Relaxed point defects in Pt3GaSi4 (P63/mmc)

Each is one defect in a periodic cell, named by the atoms that it adds and removes. Nearby atoms may have rearranged, and its site needn't be the most stable one. Unless it was free, the lattice is the bulk crystal's, which may come from another functional.

P in place of one Pt atom (Ga14PPt41Si56), relaxed in r2SCAN:
112
Lattice="-7.9212 -6.86 0 9.9016 -3.43 0 0 0 19.0322" pbc="T T T"
Pt -3.958 -6.859 0.012
Pt 0.002 -6.857 0.034
Pt 3.963 -6.86 0.035
Pt -1.978 -3.429 0.021
Pt 1.982 -3.428 0.013
Pt 5.942 -3.43 0.013
Pt 0 0 0.035
Si 1.982 -8.002 0.734
Si -1.985 -8.008 0.955
Si -3.945 -4.575 0.962
Si -0.002 -4.559 0.962
Si 3.961 -4.564 0.955
Si 7.914 -4.583 0.962
Si 1.991 -1.145 0.955
Si -3.943 -6.866 2.535
Si 1.982 -3.412 2.535
Si 5.929 -3.438 2.535
Si 1.979 -10.255 2.556
Si 0.034 -6.873 2.556
Si 3.935 -6.878 2.556
Si -1.978 -3.429 2.575
P 1.983 -8.002 3.347
Pt -1.937 -8.002 3.355
Pt -4.001 -4.58 3.361
Pt 0.031 -4.605 3.361
Pt 3.943 -4.607 3.356
Pt 7.938 -4.531 3.361
Pt 1.962 -1.107 3.355
Ga 3.963 -2.285 4.676
Ga -2.004 -5.704 4.755
Ga 5.966 -5.699 4.755
Ga 0.006 -2.313 4.755
Ga -0.173 -9.24 4.862
Ga -5.768 -5.82 4.863
Ga 1.989 -5.516 4.863
Pt 1.983 -8.002 5.834
Pt -2.035 -8.008 6.183
Pt -0.045 -4.576 6.184
Pt 7.952 -4.611 6.184
Pt -3.938 -4.529 6.184
Pt 3.987 -4.519 6.183
Pt 2.017 -1.189 6.183
Si 0.002 -6.892 6.921
Si -7.889 -6.842 6.92
Si 3.934 -6.841 6.921
Si -3.969 -6.827 7.019
Si 1.961 -3.455 7.02
Si -1.978 -3.429 7.046
Si 5.977 -3.435 7.02
Si 1.982 -8.002 8.384
Si -1.985 -8.012 8.577
Si -3.959 -4.565 8.58
Si -0.003 -4.576 8.58
Si 3.958 -4.561 8.577
Si 7.93 -4.575 8.58
Si 1.995 -1.144 8.577
Pt 1.989 -10.264 9.461
Pt -3.95 -6.855 9.536
Pt 0.021 -6.877 9.461
Pt 3.938 -6.866 9.461
Pt -1.978 -3.429 9.548
Pt 1.975 -3.424 9.536
Pt 5.943 -3.438 9.536
Si 0.011 -9.146 10.466
Si -5.942 -5.708 10.466
Si -1.958 -5.726 10.473
Si 1.978 -5.722 10.466
Si 5.924 -5.728 10.473
Si 0.001 -2.262 10.473
Si 3.963 -2.285 10.486
Si 1.984 -10.273 12.015
Si 0.015 -6.868 12.015
Si 3.949 -6.865 12.015
Si -3.957 -6.855 12.058
Si -1.978 -3.429 12.068
Si 1.979 -3.429 12.058
Si 5.945 -3.432 12.058
Pt 0.01 -9.143 12.873
Pt -5.945 -5.71 12.873
Pt -1.957 -5.728 12.871
Pt 1.981 -5.724 12.873
Pt 5.922 -5.727 12.871
Pt 0.003 -2.261 12.872
Pt 3.963 -2.285 12.881
Ga -1.975 -8.004 14.284
Ga 1.982 -8.002 14.292
Ga -3.952 -4.581 14.272
Ga 0.007 -4.561 14.272
Ga 3.959 -4.574 14.284
Ga 7.912 -4.574 14.272
Ga 1.983 -1.138 14.284
Pt 0 -9.149 15.686
Pt -5.934 -5.716 15.686
Pt -1.974 -5.711 15.688
Pt 1.98 -5.711 15.686
Pt 5.945 -5.721 15.688
Pt -0.004 -2.284 15.688
Pt 3.963 -2.286 15.682
Si -7.918 -6.86 16.496
Si -3.95 -6.863 16.5
Si 0 -6.859 16.496
Si 3.963 -6.857 16.496
Si -1.978 -3.429 16.516
Si 1.982 -3.419 16.5
Si 5.935 -3.434 16.5
Si -0.015 -9.158 18.077
Si -5.92 -5.724 18.077
Si -1.979 -5.712 18.089
Si 1.98 -5.694 18.077
Si 5.946 -5.717 18.09
Si -0.001 -2.288 18.09
Si 3.963 -2.285 18.082

P in place of one Ga atom (Ga13PPt42Si56), relaxed in r2SCAN:
112
Lattice="-7.9212 -6.86 0 9.9016 -3.43 0 0 0 19.0322" pbc="T T T"
Pt -0.004 -6.854 0.007
Pt 3.97 -6.855 0.007
Pt -1.978 -3.429 0.006
Pt 0.002 -0.007 0.007
Si -1.991 -7.992 0.95
Si 3.979 -4.565 0.95
Si 1.983 -8.002 0.958
Si -3.958 -4.573 0.96
Si 0.003 -4.571 0.96
Si 7.922 -4.572 0.96
Si 1.981 -1.159 0.95
Si -3.965 -6.858 2.518
Si 0 -6.858 2.535
Si 3.964 -6.858 2.535
Si -1.978 -3.429 2.534
Si 1.985 -3.435 2.518
Si 5.948 -3.423 2.518
Si 0.002 -0.001 2.535
Pt -1.985 -7.999 3.352
Pt 1.982 -8.002 3.357
Pt -3.959 -4.576 3.358
Pt 0.006 -4.57 3.358
Pt 3.969 -4.568 3.352
Pt 7.92 -4.57 3.358
Pt 1.983 -1.15 3.352
Ga -0.005 -9.141 4.759
Ga -5.94 -5.724 4.759
Ga -1.977 -5.715 4.759
Ga 1.99 -5.712 4.759
Ga 5.943 -5.717 4.759
Ga 0.001 -2.285 4.759
Ga 3.963 -2.286 4.759
Pt -1.986 -7.999 6.166
Pt 1.982 -8.002 6.16
Pt -3.959 -4.576 6.16
Pt 0.006 -4.57 6.16
Pt 3.969 -4.568 6.165
Pt 7.92 -4.57 6.16
Pt 1.983 -1.15 6.166
Si -3.966 -6.858 7
Si 0 -6.858 6.983
Si 3.965 -6.858 6.983
Si -1.978 -3.429 6.983
Si 1.985 -3.436 6.999
Si 5.947 -3.423 7
Si 0.002 -0.001 6.983
Si -1.992 -7.992 8.568
Si 1.983 -8.002 8.56
Si -3.958 -4.573 8.558
Si 0.003 -4.571 8.558
Si 3.978 -4.565 8.568
Si 7.922 -4.572 8.558
Si 1.981 -1.159 8.568
Pt -3.978 -6.856 9.54
Pt -0.004 -6.854 9.511
Pt 3.971 -6.855 9.511
Pt -1.978 -3.429 9.512
Pt 1.991 -3.447 9.54
Pt 5.955 -3.413 9.54
Pt 0.002 -0.007 9.511
Si 0.019 -9.134 10.474
Si -5.957 -5.707 10.475
Si -1.996 -5.711 10.469
Si 1.984 -5.735 10.475
Si 5.956 -5.702 10.469
Si 0.008 -2.303 10.469
Si 3.963 -2.285 10.486
Si -0.033 -6.84 12.016
Si 3.996 -6.839 12.016
Si -1.978 -3.429 12.045
Si 0.002 -0.038 12.016
Si -4.003 -6.846 12.078
Si 1.993 -3.474 12.078
Si 5.975 -3.398 12.077
Pt 0.059 -9.111 12.888
Pt 1.983 -5.784 12.889
Pt -5.999 -5.683 12.889
Pt -2 -5.712 12.87
Pt 5.957 -5.699 12.87
Pt 0.01 -2.306 12.87
Pt 3.962 -2.286 12.876
Ga -1.991 -7.995 14.275
P 1.983 -8.002 14.274
Ga -3.956 -4.557 14.275
Ga -0.013 -4.578 14.275
Ga 3.975 -4.565 14.274
Ga 7.935 -4.582 14.275
Ga 1.983 -1.156 14.276
Pt 0.061 -9.11 15.661
Pt 1.984 -5.782 15.661
Pt -5.997 -5.683 15.662
Pt -1.999 -5.711 15.68
Pt 5.957 -5.698 15.68
Pt 0.009 -2.306 15.68
Pt 3.963 -2.285 15.674
Si -4.002 -6.846 16.473
Si -0.031 -6.84 16.534
Si 3.996 -6.839 16.534
Si 1.994 -3.473 16.473
Si -1.978 -3.429 16.505
Si 5.977 -3.397 16.472
Si 0.003 -0.037 16.534
Si 0.019 -9.134 18.075
Si -5.956 -5.707 18.076
Si -1.995 -5.711 18.081
Si 1.984 -5.735 18.075
Si 5.956 -5.702 18.081
Si 0.007 -2.303 18.081
Si 3.963 -2.286 18.064
Pt -3.978 -6.856 19.009
Pt 1.99 -3.447 19.009
Pt 5.955 -3.413 19.009

P in place of one Si atom (Ga14PPt42Si55), relaxed in r2SCAN:
112
Lattice="-7.9212 -6.86 0 9.9016 -3.43 0 0 0 19.0322" pbc="T T T"
Pt 0.001 0 0.025
Si 1.979 -7.972 0.943
Si 7.897 -4.588 0.941
Si 2.008 -1.158 0.943
Si -1.975 -8.004 0.953
Si -3.963 -4.577 0.953
Si -0.002 -4.568 0.953
Si 3.961 -4.573 0.957
P -7.914 -6.856 2.549
Si -3.943 -6.871 2.528
Si 3.961 -6.856 2.526
Si 0.01 -6.839 2.529
Si -1.995 -3.431 2.527
Si 1.989 -3.425 2.526
Si 5.947 -3.433 2.526
Pt -1.951 -8.009 3.351
Pt 1.982 -7.986 3.358
Pt -3.974 -4.587 3.352
Pt 3.966 -4.572 3.354
Pt 7.92 -4.578 3.356
Pt -0.002 -4.544 3.351
Pt 2.001 -1.146 3.358
Ga -1.976 -5.714 4.738
Ga 1.984 -5.723 4.722
Ga 5.955 -5.71 4.72
Ga 3.958 -2.279 4.723
Ga -0.013 -9.135 4.791
Ga -5.92 -5.704 4.789
Ga 0.005 -2.304 4.791
Pt -2.007 -7.994 6.161
Pt 1.984 -8.015 6.163
Pt 0.014 -4.603 6.161
Pt 3.965 -4.571 6.152
Pt 7.934 -4.566 6.162
Pt -3.936 -4.548 6.161
Pt 1.971 -1.134 6.163
Si -7.92 -6.859 7.001
Si -0.005 -6.881 6.99
Si 3.967 -6.857 6.983
Si -3.973 -6.839 6.99
Si -1.952 -3.425 6.989
Si 1.983 -3.431 6.983
Si 5.942 -3.425 6.983
Si -1.986 -8 8.561
Si 1.984 -7.999 8.566
Si -3.953 -4.566 8.561
Si 0.005 -4.58 8.56
Si 3.963 -4.572 8.554
Si 7.919 -4.573 8.565
Si 1.984 -1.145 8.566
Pt -7.92 -6.859 9.52
Pt -3.962 -6.855 9.519
Pt 0 -6.863 9.519
Pt 3.965 -6.857 9.516
Pt -1.974 -3.428 9.519
Pt 1.983 -3.432 9.515
Pt 5.94 -3.428 9.515
Si 0 -9.148 10.477
Si -5.941 -5.713 10.477
Si -1.979 -5.716 10.473
Si 1.982 -5.717 10.471
Si 5.944 -5.715 10.471
Si 0.005 -2.286 10.476
Si 3.961 -2.285 10.471
Si -3.961 -6.857 12.047
Si 0 -6.862 12.047
Si 3.962 -6.858 12.045
Si -1.977 -3.429 12.046
Si 1.983 -3.43 12.045
Si 5.942 -3.429 12.045
Si 0.001 0 12.051
Pt -0.001 -9.148 12.879
Pt -5.941 -5.713 12.879
Pt -1.979 -5.716 12.871
Pt 1.98 -5.717 12.871
Pt 5.943 -5.716 12.871
Pt 0.004 -2.288 12.878
Pt 3.962 -2.285 12.871
Ga -1.977 -8.005 14.279
Ga 1.981 -8.006 14.276
Ga -3.962 -4.573 14.28
Ga 0.002 -4.569 14.28
Ga 3.962 -4.572 14.272
Ga 7.925 -4.571 14.275
Ga 1.979 -1.141 14.275
Pt 0.01 -9.149 15.688
Pt -5.946 -5.721 15.688
Pt -1.979 -5.716 15.671
Pt 1.983 -5.718 15.673
Pt 5.944 -5.714 15.673
Pt 0.001 -2.277 15.688
Pt 3.959 -2.285 15.672
Si -7.919 -6.859 16.543
Si -3.958 -6.859 16.505
Si 0.001 -6.858 16.505
Si 3.965 -6.859 16.505
Si -1.98 -3.431 16.504
Si 1.981 -3.431 16.504
Si 5.941 -3.427 16.504
Si -0.003 -9.143 18.09
Si -5.936 -5.715 18.089
Si -1.98 -5.716 18.067
Si 1.981 -5.719 18.071
Si 5.944 -5.715 18.071
Si 0 -2.291 18.089
Si 3.959 -2.285 18.071
Pt -3.95 -6.858 19.029
Pt -0.007 -6.851 19.029
Pt 3.969 -6.853 19.03
Pt -1.985 -3.44 19.028
Pt 1.982 -3.441 19.029
Pt 5.931 -3.426 19.029
